Relaxed structures from a DFT study of one H2 molecule in organosilicate glass (SiCOH) with CH2 as a quarter of its bridges (modelled as Si32C16O48H32)

They can include metastable forms, forms that only their symmetry keeps from distorting, and reference structures, such as a clean host or a free molecule. Many lattices were held, and may come from another functional. Learned potentials proposed many of the starting structures, and made any amorphous part.

A cell of the film with one added H2 (16 C, 34 H, 48 O and 32 Si atoms), relaxed in r2SCAN+rVV10:
130
Lattice="11.8382 0.1619 0.2626 0.1612 11.999 0.07 0.2624 0.0721 12.0268" pbc="T T T"
O 8.084 4.062 0.465
H 9.875 10.011 0.727
O 4.821 1.432 0.806
H 1.426 0.963 0.884
O 8.355 6.607 0.927
O 2.405 9.833 0.982
H 7.454 11.523 1.042
H 4.135 3.861 1.394
Si 5.918 9.692 1.549
Si 8.071 5.176 1.65
Si 8.547 8.107 1.555
H 7.31 2.483 1.737
C 6.714 11.338 1.83
O 7.061 8.62 1.971
Si 5.626 0.891 2.131
H 1.123 4.872 2.149
H 10.332 4.828 2.438
O 6.63 5.118 2.384
C 4.101 4.064 2.471
H 2.501 7.371 2.483
O 4.608 9.511 2.485
Si 2.991 9.677 2.481
C 6.709 2.281 2.63
H 3.938 5.152 2.57
H 7.303 11.157 2.746
H 0.267 3.472 2.812
O 2.347 1.711 2.899
H 10.591 8.269 2.884
C 1.05 4.21 3.022
C 9.369 4.961 2.951
Si 5.84 3.861 3.138
C 9.546 8.032 3.131
H 1.117 8.296 3.051
C 2.204 8.183 3.165
Si 2.643 3.289 3.287
O 2.581 11.042 3.254
O 4.616 0.545 3.381
H 7.402 1.975 3.419
H 9.203 4.048 3.539
Si 3.021 0.449 3.704
H 9.205 8.84 3.793
Si 9.648 6.428 4.085
Si 0.629 5.179 4.529
O 11.191 6.326 4.619
O 3.012 3.304 4.886
O 1.906 6.086 4.94
Si 2.478 7.596 4.873
C 6.048 4.094 4.99
H 6.864 0.745 5.105
H 7.028 4.597 5.059
H 5.311 4.84 5.332
O 4.054 7.54 5.276
O 8.669 6.402 5.402
C 2.649 0.592 5.489
H 1.572 0.418 5.6
H 8.229 1.756 5.602
O 0.323 4.15 5.755
H 8.807 10.563 5.842
C 7.267 1.34 5.937
O 1.713 8.566 5.918
Si 3.108 2.247 6.124
O 6.52 7.681 6.143
H 3.313 11.787 6.098
Si 6.125 2.762 6.297
H 11.121 1.601 6.466
Si 4.979 7.975 6.518
O 4.628 2.228 6.676
Si 7.893 7.013 6.687
H 9.951 11.559 6.71
O 4.742 9.541 6.845
C 9.068 10.917 6.852
H 11.316 1.351 7.141
Si 0.974 3.994 7.224
O 11.179 9.045 7.229
O 2.097 2.829 7.262
Si 0.922 8.933 7.267
O 8.758 8.147 7.432
Si 7.739 12.122 7.37
O 6.738 3.398 7.672
O 1.666 5.388 7.69
O 1.309 10.46 7.677
O 6.307 11.42 7.676
O 7.549 5.883 7.79
O 4.571 7.156 7.845
Si 9.692 9.427 7.761
Si 5.039 10.546 8.087
O 3.712 11.428 8.345
O 1.317 7.876 8.442
O 11.618 3.827 8.53
Si 6.88 4.668 8.63
O 8.062 0.835 8.691
Si 2.176 11.178 8.857
Si 1.597 6.364 8.988
O 1.444 0.655 9.186
O 5.402 5.078 9.181
Si 4.592 6.47 9.304
H 3.903 2.249 9.408
O 9.826 9.646 9.377
O 5.341 9.739 9.442
O 3.045 6.284 9.748
O 7.798 4.291 9.897
Si 11.664 4.12 10.135
H 11.193 6.486 10.208
H 2.728 9.195 10.196
Si 7.69 0.712 10.257
C 2.104 10.086 10.323
C 12.112 5.91 10.397
O 5.355 7.363 10.42
O 7.604 8.793 10.366
H 1.069 9.742 10.446
O 6.095 0.734 10.485
Si 1.81 1.604 10.5
C 3.594 2.152 10.458
O 0.911 2.961 10.53
Si 6.004 8.832 10.59
Si 8.882 9.746 10.703
O 10.226 3.776 10.755
H 3.661 3.157 10.893
O 8.429 11.303 10.903
Si 8.666 3.545 11.03
O 8.354 1.951 11.061
H 0.554 5.931 11.179
Si 4.726 0.992 11.325
O 4.152 11.555 11.574
Si 2.632 10.999 11.813
H 0.361 0.296 11.986
C 1.435 0.523 11.973
H 10.561 8.558 12
O 5.725 9.411 12.057
C 9.703 9.195 12.272

A cell of the film with one added H2 (16 C, 34 H, 48 O and 32 Si atoms), relaxed in r2SCAN+rVV10:
130
Lattice="11.8382 0.1619 0.2626 0.1612 11.999 0.07 0.2624 0.0721 12.0268" pbc="T T T"
C 9.439 9.132 0.266
O 8.111 4.061 0.478
H 9.858 10.026 0.749
O 4.815 1.433 0.813
H 1.391 0.939 0.879
O 8.368 6.607 0.943
O 2.395 9.821 0.981
H 7.448 11.52 1.048
H 4.132 3.857 1.385
Si 5.909 9.689 1.549
Si 8.544 8.108 1.57
H 7.305 2.478 1.736
Si 8.078 5.175 1.662
C 6.706 11.334 1.834
O 7.05 8.615 1.968
Si 5.62 0.889 2.136
H 1.125 4.869 2.14
O 6.627 5.116 2.376
C 4.097 4.059 2.463
H 10.328 4.82 2.469
H 2.49 7.366 2.479
O 4.599 9.506 2.484
Si 2.981 9.67 2.479
C 6.706 2.279 2.631
H 3.931 5.146 2.563
H 0.266 3.468 2.801
H 7.294 11.151 2.751
O 2.34 1.704 2.893
H 10.563 8.316 2.943
C 1.049 4.206 3.011
C 9.362 4.961 2.977
Si 5.836 3.861 3.131
H 1.107 8.29 3.051
C 9.521 8.04 3.163
C 2.195 8.176 3.163
Si 2.64 3.282 3.279
O 2.572 11.037 3.251
O 4.609 0.542 3.385
H 7.401 1.978 3.42
H 9.19 4.05 3.567
Si 3.013 0.443 3.702
H 9.137 8.828 3.826
Si 9.649 6.43 4.105
Si 0.632 5.174 4.52
H 10.945 1.46 4.565
O 11.202 6.332 4.614
O 3.014 3.295 4.877
O 1.916 6.071 4.933
Si 2.474 7.587 4.869
H 11.057 2.016 5.049
C 6.038 4.103 4.981
H 6.883 0.756 5.113
H 7.011 4.619 5.052
H 5.291 4.839 5.32
O 4.049 7.544 5.272
O 8.691 6.396 5.439
C 2.647 0.587 5.488
H 1.568 0.419 5.608
H 8.24 1.778 5.606
O 0.324 4.142 5.744
C 7.28 1.359 5.942
O 1.699 8.547 5.915
H 8.936 10.659 5.853
Si 3.113 2.242 6.118
O 6.509 7.635 6.144
H 3.311 11.779 6.095
Si 6.128 2.776 6.292
Si 4.977 7.968 6.516
O 4.634 2.231 6.67
Si 7.898 7.019 6.707
O 4.774 9.54 6.834
H 10.009 11.629 6.837
C 9.123 10.974 6.892
Si 0.975 3.983 7.214
O 11.175 9.039 7.243
Si 7.593 0.148 7.311
O 2.097 2.82 7.253
Si 0.92 8.92 7.27
O 8.727 8.201 7.417
O 6.743 3.428 7.657
O 1.663 5.377 7.685
O 1.324 10.444 7.672
O 6.329 11.423 7.668
O 7.579 5.906 7.838
O 4.545 7.168 7.848
Si 9.696 9.447 7.774
Si 5.063 10.544 8.078
O 3.73 11.417 8.336
O 1.31 7.862 8.444
O 11.614 3.805 8.509
Si 6.88 4.68 8.641
O 8.051 0.865 8.71
Si 2.194 11.163 8.85
Si 1.588 6.348 8.986
O 1.459 0.638 9.178
O 5.396 5.089 9.171
Si 4.578 6.474 9.303
H 3.891 2.26 9.423
O 9.825 9.637 9.395
O 5.371 9.741 9.435
O 3.034 6.273 9.751
O 7.764 4.272 9.922
Si 11.65 4.098 10.115
H 11.182 6.466 10.201
H 2.76 9.185 10.192
Si 7.677 0.713 10.272
C 2.124 10.069 10.314
C 12.099 5.887 10.386
O 5.339 7.367 10.419
O 7.609 8.769 10.392
H 1.092 9.711 10.428
O 6.081 0.735 10.492
Si 1.799 1.588 10.496
C 3.579 2.151 10.471
O 0.888 2.935 10.518
Si 6.006 8.828 10.593
O 10.208 3.758 10.723
Si 8.877 9.738 10.718
H 3.635 3.153 10.916
O 8.409 11.294 10.899
Si 8.656 3.534 11.04
O 8.341 1.94 11.094
H 0.54 5.898 11.17
Si 4.715 0.993 11.335
O 4.144 11.555 11.587
Si 2.626 10.986 11.81
H 0.343 0.266 11.961
C 1.416 0.501 11.963
H 10.569 8.579 12.027
O 5.714 9.413 12.056

A cell of the film with one added H2 (16 C, 34 H, 48 O and 32 Si atoms), relaxed in r2SCAN+rVV10:
130
Lattice="11.8382 0.1619 0.2626 0.1612 11.999 0.07 0.2624 0.0721 12.0268" pbc="T T T"
O 8.116 4.044 0.445
H 9.855 10.013 0.721
H 1.379 0.904 0.837
O 4.808 1.41 0.783
O 8.37 6.59 0.912
O 2.393 9.791 0.943
H 7.449 11.506 1.015
H 4.127 3.841 1.346
Si 8.547 8.091 1.541
Si 5.913 9.673 1.516
Si 8.077 5.158 1.629
H 9.84 1.9 1.746
H 7.288 2.463 1.691
C 6.709 11.318 1.802
O 7.053 8.599 1.939
Si 5.617 0.869 2.104
H 10.451 1.602 2.052
H 1.115 4.836 2.101
O 6.622 5.099 2.334
C 4.091 4.04 2.424
H 10.321 4.79 2.444
H 2.497 7.34 2.442
O 4.6 9.486 2.446
Si 2.982 9.645 2.441
H 3.92 5.126 2.526
C 6.698 2.264 2.593
H 7.298 11.137 2.717
H 0.259 3.438 2.77
O 2.338 1.677 2.854
C 9.356 4.942 2.949
H 10.568 8.294 2.909
C 1.043 4.176 2.975
H 1.111 8.26 3.012
Si 5.83 3.846 3.092
C 9.526 8.022 3.132
C 2.199 8.149 3.126
Si 2.638 3.256 3.24
O 2.57 11.013 3.21
O 4.608 0.518 3.353
H 7.404 1.967 3.375
H 9.175 4.035 3.542
Si 3.012 0.418 3.664
H 9.147 8.811 3.796
Si 9.652 6.412 4.075
Si 0.633 5.146 4.485
O 11.205 6.306 4.58
O 3.015 3.269 4.836
Si 2.475 7.558 4.832
C 6.033 4.09 4.942
O 1.92 6.041 4.893
H 7.003 4.612 5.013
H 6.911 0.752 5.074
O 4.049 7.52 5.238
H 5.282 4.82 5.282
C 2.64 0.564 5.449
O 8.698 6.381 5.412
H 1.559 0.407 5.563
H 8.256 1.783 5.585
O 0.326 4.112 5.707
H 9.004 10.689 5.824
C 7.295 1.354 5.909
O 1.695 8.514 5.878
Si 3.117 2.217 6.078
O 6.507 7.607 6.108
H 3.293 11.752 6.059
Si 6.131 2.763 6.253
Si 4.977 7.944 6.482
O 4.64 2.204 6.626
Si 7.9 7.007 6.676
O 4.779 9.517 6.8
C 9.151 10.979 6.876
H 10.035 11.641 6.871
O 2.106 2.797 7.217
Si 0.975 3.954 7.177
Si 0.922 8.891 7.234
O 11.176 9.013 7.212
Si 7.763 12.139 7.347
O 8.717 8.203 7.376
O 6.737 3.423 7.618
O 1.659 5.349 7.649
O 1.333 10.414 7.633
O 6.338 11.406 7.613
Si 9.701 9.436 7.744
O 7.588 5.897 7.813
O 4.541 7.147 7.814
Si 5.074 10.528 8.036
O 3.738 11.398 8.295
O 1.311 7.833 8.409
O 11.615 3.768 8.472
Si 6.884 4.668 8.609
O 8.043 0.855 8.682
Si 2.203 11.135 8.809
Si 1.588 6.319 8.951
O 1.459 0.607 9.136
O 5.404 5.079 9.148
Si 4.576 6.459 9.272
H 3.894 2.22 9.383
O 9.83 9.614 9.366
O 5.392 9.736 9.397
O 3.033 6.246 9.717
O 7.771 4.248 9.885
Si 11.651 4.066 10.077
H 2.783 9.159 10.149
Si 7.676 0.692 10.244
H 11.18 6.434 10.162
C 12.098 5.856 10.349
C 2.141 10.038 10.272
C 3.578 2.119 10.431
O 5.328 7.363 10.385
O 7.615 8.743 10.362
H 1.111 9.672 10.382
O 6.08 0.709 10.466
Si 1.799 1.556 10.455
O 0.89 2.905 10.48
Si 6.012 8.816 10.558
O 10.211 3.725 10.689
Si 8.881 9.716 10.687
H 3.632 3.124 10.869
O 8.412 11.272 10.864
Si 8.658 3.511 11.008
O 8.337 1.919 11.07
H 0.535 5.867 11.134
Si 4.712 0.967 11.305
O 4.145 11.528 11.559
Si 2.629 10.955 11.772
H 0.341 0.227 11.908
C 1.413 0.466 11.919
H 10.575 8.566 12.002
O 5.725 9.401 12.021
C 9.704 9.188 12.265

A cell of the film with one added H2 (16 C, 34 H, 48 O and 32 Si atoms), relaxed in r2SCAN+rVV10:
130
Lattice="11.8382 0.1619 0.2626 0.1612 11.999 0.07 0.2624 0.0721 12.0268" pbc="T T T"
C 9.429 9.143 0.314
O 8.159 4.049 0.513
H 9.822 10.049 0.797
H 1.382 0.954 0.889
O 4.821 1.424 0.852
O 8.394 6.6 0.974
O 2.364 9.84 1.017
H 7.448 11.501 1.088
H 4.142 3.857 1.394
Si 8.532 8.104 1.605
Si 5.889 9.68 1.565
Si 8.097 5.168 1.689
H 7.306 2.465 1.751
C 6.701 11.316 1.869
O 7.021 8.588 1.967
H 1.131 4.859 2.142
Si 5.627 0.878 2.173
O 6.635 5.108 2.38
C 4.106 4.059 2.472
H 10.331 4.804 2.524
H 2.44 7.379 2.508
O 4.579 9.497 2.5
Si 2.963 9.677 2.51
H 3.943 5.146 2.571
C 6.714 2.272 2.653
H 0.277 3.459 2.811
H 7.282 11.121 2.788
O 2.352 1.704 2.915
C 1.056 4.202 3.018
C 9.362 4.955 3.022
H 10.504 8.382 3.042
Si 5.844 3.858 3.142
H 1.08 8.319 3.104
C 9.472 8.048 3.223
C 2.167 8.191 3.199
Si 2.651 3.284 3.292
O 2.574 11.042 3.293
O 4.618 0.538 3.426
H 7.417 1.983 3.439
H 9.176 4.05 3.616
Si 3.02 0.448 3.736
H 9.026 8.8 3.889
Si 9.649 6.428 4.145
Si 0.636 5.173 4.524
O 11.215 6.344 4.615
O 3.028 3.307 4.888
O 1.922 6.064 4.942
Si 2.465 7.585 4.897
C 6.045 4.112 4.991
H 6.932 0.784 5.131
H 7.016 4.633 5.059
H 5.295 4.847 5.325
O 4.043 7.543 5.285
C 2.642 0.609 5.518
O 8.721 6.371 5.501
H 1.56 0.458 5.628
H 8.269 1.82 5.653
O 0.322 4.137 5.742
H 9.007 10.714 5.893
C 7.308 1.387 5.97
O 1.694 8.526 5.963
Si 3.125 2.263 6.137
H 3.289 11.8 6.137
O 6.495 7.551 6.165
Si 6.141 2.794 6.309
Si 4.977 7.944 6.532
O 4.647 2.244 6.686
Si 7.904 7.003 6.749
O 4.833 9.524 6.833
C 9.153 11.006 6.945
H 10.045 11.656 6.938
Si 0.966 3.993 7.216
Si 7.607 0.172 7.337
O 2.115 2.856 7.27
Si 0.911 8.917 7.31
O 11.164 9.035 7.281
O 8.692 8.238 7.416
O 6.75 3.456 7.671
O 1.621 5.401 7.689
O 1.322 10.442 7.704
O 6.342 11.438 7.66
Si 9.686 9.454 7.807
O 7.617 5.918 7.917
O 4.502 7.178 7.87
Si 5.099 10.532 8.077
O 3.752 11.38 8.334
O 11.606 3.791 8.503
O 1.289 7.868 8.497
O 8.03 0.885 8.748
Si 6.88 4.687 8.682
Si 2.221 11.154 8.867
Si 1.56 6.344 9.011
O 1.525 0.647 9.18
O 5.389 5.104 9.186
Si 4.549 6.476 9.323
O 9.798 9.607 9.431
O 5.427 9.743 9.436
H 3.906 2.313 9.483
H 10.939 0.523 9.696
O 3.008 6.248 9.77
O 7.726 4.247 9.978
Si 11.631 4.078 10.11
H 11.147 6.446 10.207
H 2.776 9.189 10.232
H 10.518 0.293 10.266
Si 7.652 0.701 10.305
C 2.136 10.071 10.339
C 12.065 5.868 10.397
O 5.293 7.378 10.443
H 1.104 9.708 10.437
O 6.057 0.73 10.514
Si 1.811 1.596 10.511
C 3.582 2.177 10.524
O 0.883 2.93 10.511
O 7.605 8.718 10.463
Si 5.999 8.82 10.62
O 10.19 3.705 10.7
Si 8.859 9.716 10.758
O 8.363 11.267 10.916
H 3.624 3.167 10.995
Si 8.648 3.506 11.072
O 8.313 1.916 11.151
H 0.494 5.872 11.185
Si 4.706 0.999 11.374
O 4.127 11.566 11.621
Si 2.61 10.995 11.838
H 0.33 0.29 11.969
C 1.405 0.514 11.975
H 10.576 8.609 12.086
O 5.686 9.427 12.069

A cell of the film with one added H2 (16 C, 34 H, 48 O and 32 Si atoms), relaxed in r2SCAN+rVV10:
130
Lattice="12.4767 0.0585 -0.1955 0.0595 11.8126 0.023 -0.1961 0.0232 11.8297" pbc="T T T"
Si 1.952 10.9 0.057
H 2.29 3.842 0.156
C 2.331 2.779 0.422
C 10.3 0.241 0.507
H 7.654 8.546 0.504
H 1.288 2.473 0.592
O 0.49 11.216 0.618
Si 6.718 6.279 0.685
H 9.407 11.549 0.74
H 10.156 1.293 0.786
H 8.897 7.369 0.913
H 7.445 3.931 0.969
H 2.465 5.897 1.012
O 5.182 6.752 1.097
C 7.867 7.679 1.147
O 2.955 10.722 1.313
O 5.348 11.785 1.261
Si 11.751 11.3 1.49
C 7.169 4.742 1.654
O 4.739 3.268 1.907
O 11.413 9.748 1.918
Si 3.224 2.688 2.043
H 11.954 5.092 2.002
C 2.517 6.26 2.046
H 1.95 7.201 2.071
Si 4.033 11.546 2.188
H 8.043 4.943 2.287
Si 4.285 6.644 2.465
O 3.321 1.154 2.599
Si 5.814 4.166 2.749
Si 7.859 8.27 2.902
C 12.227 0.462 2.958
H 0.822 0.617 3.035
H 11.722 1.437 2.953
C 12.345 4.981 3.022
O 2.372 3.568 3.11
O 9.264 8.998 3.245
O 6.645 9.32 3.177
H 12.126 3.947 3.331
Si 1.741 5.08 3.252
O 4.981 5.446 3.347
O 4.344 8.02 3.33
Si 10.873 9.084 3.301
O 11.54 7.628 3.52
O 4.417 10.677 3.479
Si 5.173 9.296 3.861
O 6.437 3.294 3.96
O 7.649 7.063 3.986
H 9.046 1.979 4.088
Si 11.462 6.131 4.186
O 9.867 5.746 4.343
O 11.291 10.053 4.517
H 9.784 3.473 4.643
O 2.164 5.655 4.717
Si 12.032 11.504 4.654
C 9.12 2.659 4.953
Si 8.549 6.318 5.122
Si 7.412 3.336 5.264
O 10.992 0.657 5.489
O 5.252 9.252 5.481
H 1.559 10.205 5.507
H 1.79 0.135 5.622
C 1.108 11.157 5.814
C 7.519 5.039 5.946
C 12.196 6.034 5.895
H 6.505 5.454 6.021
Si 9.873 1.541 6.229
Si 1.526 5.542 6.212
O 6.664 2.363 6.35
O 9.068 7.351 6.278
O 6.237 11.57 6.296
H 1.396 3.06 6.395
H 12.033 7.013 6.366
H 11.59 5.32 6.47
H 3.007 3.713 6.654
Si 6.041 10.007 6.67
O 8.631 0.618 6.752
C 1.945 3.86 6.91
O 7.502 9.344 6.853
Si 7.049 0.932 6.966
H 7.901 4.944 6.973
O 2.277 6.657 7.133
H 5.015 6.932 7.27
O 10.609 2.228 7.527
Si 8.458 8.22 7.508
O 11.649 10.489 7.585
Si 0.641 11.142 7.584
O 0.452 0.884 8.034
H 5.066 5.324 7.972
O 5.213 9.883 8.067
C 4.883 6.381 8.217
O 9.686 8.869 8.317
Si 11.87 1.957 8.53
O 7.583 7.282 8.505
O 1.677 10.314 8.525
O 6.726 0.982 8.557
Si 3.071 6.605 8.566
H -0.082 7.481 8.592
Si 1.729 3.703 8.74
H 10.389 5.103 8.826
H 9.866 5.635 8.795
Si 11.078 9.542 8.785
O 0.143 3.314 9.011
O 2.829 8.055 9.263
O 2.619 2.494 9.397
Si 6.22 6.953 9.378
C -0.093 8.238 9.387
Si 1.578 9.041 9.539
C 2.237 5.286 9.598
Si 5.736 9.856 9.609
O 7.274 10.433 9.628
O 9.023 0.586 9.737
Si 7.482 0.222 9.768
O 11.432 1.317 9.96
H 1.34 5.769 10.014
H 12.142 7.783 10.13
O 5.758 8.341 10.128
O 10.846 10.492 10.092
Si 10.391 0.193 10.517
H 2.884 5.049 10.453
H 7.615 5.36 10.578
O 4.9 10.819 10.615
H 5.937 4.883 10.653
C 6.601 5.759 10.726
Si 2.801 1.806 10.848
O 2.116 0.337 10.9
O 4.397 1.586 11.062
O 1.75 9.55 11.066
O 6.825 0.661 11.189
Si 5.274 0.308 11.495

A cell of the film with one added H2 (16 C, 34 H, 48 O and 32 Si atoms), relaxed in r2SCAN+rVV10:
130
Lattice="12.4767 0.0585 -0.1955 0.0595 11.8126 0.023 -0.1961 0.0232 11.8297" pbc="T T T"
Si 1.956 10.897 0.051
H 2.301 3.837 0.155
C 2.34 2.773 0.42
C 10.3 0.234 0.506
H 7.682 8.529 0.497
H 1.296 2.47 0.588
O 0.496 11.215 0.617
Si 6.727 6.269 0.682
H 9.414 11.529 0.738
H 10.143 1.284 0.786
H 8.913 7.342 0.917
H 7.448 3.919 0.957
H 2.477 5.88 1.009
O 5.194 6.747 1.102
C 7.884 7.662 1.143
O 2.961 10.717 1.304
O 5.352 11.782 1.256
Si 11.755 11.3 1.488
C 7.176 4.729 1.645
O 4.747 3.254 1.912
O 11.417 9.748 1.917
Si 3.23 2.679 2.043
H 11.955 5.085 2.004
C 2.527 6.245 2.042
H 1.962 7.189 2.062
Si 4.038 11.538 2.182
H 8.054 4.926 2.275
Si 4.293 6.631 2.466
O 3.325 1.144 2.598
Si 5.826 4.155 2.746
H 11.722 1.437 2.949
Si 7.864 8.26 2.896
C 12.231 0.464 2.954
H 0.825 0.621 3.032
C 12.348 4.979 3.024
H 7.52 0.487 3.099
O 2.375 3.558 3.108
O 9.262 9.004 3.241
O 6.64 9.3 3.161
H 12.126 3.947 3.34
Si 1.745 5.072 3.251
O 4.992 5.433 3.347
O 4.341 8.005 3.335
Si 10.872 9.088 3.298
O 11.537 7.63 3.516
O 4.42 10.664 3.47
H 7.888 11.749 3.522
Si 5.174 9.283 3.855
O 6.462 3.286 3.952
O 7.656 7.06 3.985
H 9.121 2.057 4.08
Si 11.466 6.135 4.186
O 9.872 5.745 4.346
O 11.289 10.058 4.514
H 9.81 3.531 4.735
O 2.169 5.647 4.714
Si 12.036 11.507 4.651
C 9.15 2.693 4.978
Si 8.552 6.317 5.124
Si 7.425 3.337 5.265
O 11.002 0.664 5.486
O 5.26 9.245 5.475
H 1.563 10.205 5.504
H 1.794 0.135 5.617
C 1.112 11.157 5.811
C 7.514 5.043 5.946
C 12.205 6.052 5.893
H 6.499 5.458 6.009
Si 9.883 1.543 6.233
Si 1.531 5.541 6.21
O 6.674 2.357 6.342
H 12.064 7.045 6.342
O 9.075 7.346 6.282
O 6.242 11.563 6.291
H 1.384 3.06 6.397
H 11.592 5.361 6.489
H 3.001 3.704 6.646
O 8.639 0.611 6.737
Si 6.047 10.001 6.665
O 7.508 9.338 6.849
C 1.941 3.857 6.909
Si 7.058 0.925 6.956
H 7.885 4.951 6.977
O 2.289 6.653 7.129
H 5.023 6.931 7.267
O 10.614 2.217 7.539
Si 8.465 8.217 7.51
O 11.655 10.49 7.585
Si 0.647 11.142 7.582
O 0.461 0.881 8.038
H 5.075 5.322 7.968
O 5.217 9.875 8.061
C 4.891 6.379 8.213
O 9.692 8.871 8.316
O 6.738 0.978 8.548
Si 11.878 1.953 8.538
O 7.59 7.282 8.509
O 1.685 10.309 8.517
Si 3.08 6.601 8.562
H -0.075 7.48 8.58
Si 1.734 3.7 8.741
Si 11.085 9.541 8.783
O 0.151 3.309 9.019
O 2.836 8.051 9.259
O 2.63 2.493 9.393
Si 6.225 6.951 9.377
C -0.087 8.234 9.378
Si 1.584 9.038 9.532
C 2.248 5.283 9.596
Si 5.741 9.852 9.603
O 7.278 10.43 9.618
O 9.032 0.577 9.731
Si 7.49 0.217 9.761
O 11.442 1.31 9.967
H 1.354 5.766 10.018
H 12.15 7.777 10.121
O 5.762 8.338 10.127
O 10.856 10.485 10.094
H 2.899 5.043 10.447
Si 10.398 0.186 10.518
H 5.936 4.88 10.648
H 7.616 5.352 10.572
O 4.906 10.816 10.609
C 6.603 5.753 10.722
Si 2.809 1.802 10.843
O 2.122 0.334 10.894
O 4.405 1.582 11.057
O 1.75 9.548 11.059
O 6.832 0.656 11.182
Si 5.281 0.304 11.49

A cell of the film with one added H2 (16 C, 34 H, 48 O and 32 Si atoms), relaxed in r2SCAN+rVV10:
130
Lattice="12.4767 0.0585 -0.1955 0.0595 11.8126 0.023 -0.1961 0.0232 11.8297" pbc="T T T"
Si 1.947 10.905 0.055
H 2.281 3.839 0.171
C 2.327 2.776 0.436
C 10.296 0.251 0.503
H 7.654 8.537 0.501
H 1.285 2.465 0.609
O 0.482 11.221 0.61
Si 6.72 6.27 0.681
H 9.4 11.566 0.739
H 10.161 1.305 0.779
H 8.899 7.36 0.905
H 7.447 3.922 0.963
H 2.466 5.879 1.014
O 5.183 6.743 1.093
C 7.869 7.669 1.142
O 2.944 10.73 1.315
O 5.342 11.78 1.252
Si 11.745 11.302 1.485
C 7.173 4.734 1.648
O 4.74 3.265 1.904
O 11.405 9.749 1.907
H 11.958 5.064 2.014
C 2.519 6.248 2.045
Si 3.227 2.685 2.053
H 1.952 7.189 2.065
Si 4.032 11.544 2.187
H 8.048 4.934 2.28
Si 4.287 6.635 2.461
O 3.33 1.152 2.61
Si 5.818 4.161 2.745
Si 7.859 8.26 2.897
C 12.228 0.456 2.955
H 0.824 0.603 3.033
H 11.729 1.434 2.955
C 12.351 4.97 3.035
O 2.382 3.564 3.126
O 9.26 8.996 3.239
O 6.643 9.307 3.17
Si 1.746 5.076 3.26
O 4.987 5.441 3.345
O 4.34 8.012 3.324
Si 10.869 9.08 3.288
H 12.137 3.939 3.36
O 11.532 7.619 3.494
O 4.419 10.669 3.473
Si 5.173 9.287 3.855
O 6.439 3.286 3.954
O 7.656 7.054 3.983
H 9.042 1.963 4.084
Si 11.463 6.132 4.183
O 9.872 5.733 4.346
O 11.293 10.041 4.509
H 9.784 3.458 4.629
Si 12.032 11.493 4.65
O 2.167 5.661 4.72
C 9.12 2.648 4.946
Si 8.552 6.308 5.121
Si 7.413 3.326 5.259
O 10.993 0.647 5.484
O 5.256 9.24 5.475
H 1.558 10.196 5.512
H 1.787 0.126 5.613
C 1.106 11.149 5.811
C 7.521 5.028 5.944
C 12.203 6.082 5.891
H 6.507 5.444 6.021
Si 9.876 1.535 6.224
Si 1.525 5.558 6.215
O 6.665 2.349 6.34
H 12.079 7.089 6.313
O 9.073 7.336 6.279
O 6.256 11.553 6.28
H 1.385 3.073 6.401
H 11.582 5.416 6.508
H 2.994 3.727 6.661
Si 6.048 9.994 6.662
O 8.637 0.613 6.753
O 7.507 9.328 6.846
H 3.857 0.92 6.877
C 1.932 3.875 6.917
Si 7.054 0.92 6.959
H 7.903 4.933 6.971
O 2.284 6.668 7.135
H 5.016 6.927 7.269
H 3.523 1.095 7.521
O 10.611 2.227 7.518
Si 8.465 8.209 7.508
O 11.651 10.501 7.591
Si 0.645 11.15 7.583
O 0.458 0.894 8.027
H 5.062 5.32 7.977
O 5.22 9.877 8.059
C 4.884 6.38 8.218
O 9.693 8.866 8.309
O 6.723 0.971 8.548
Si 11.869 1.961 8.526
O 7.589 7.277 8.509
O 1.682 10.324 8.525
Si 3.074 6.612 8.569
H -0.076 7.492 8.583
Si 1.716 3.719 8.747
Si 11.079 9.546 8.784
O 0.134 3.32 9.016
O 2.836 8.065 9.263
O 2.608 2.513 9.411
Si 6.223 6.95 9.377
C -0.088 8.245 9.381
Si 1.582 9.049 9.537
C 2.231 5.3 9.603
Si 5.738 9.853 9.602
O 7.276 10.43 9.627
O 9.019 0.59 9.734
Si 7.48 0.22 9.764
O 11.432 1.312 9.951
H 1.337 5.79 10.017
H 12.15 7.786 10.124
O 5.76 8.339 10.126
O 10.836 10.489 10.094
Si 10.387 0.194 10.513
H 2.874 5.06 10.459
H 5.938 4.877 10.647
H 7.616 5.355 10.573
O 4.897 10.82 10.602
C 6.602 5.753 10.722
O 2.111 0.342 10.897
Si 2.794 1.812 10.855
O 4.392 1.586 11.057
O 1.75 9.555 11.065
O 6.819 0.661 11.182
Si 5.268 0.307 11.486
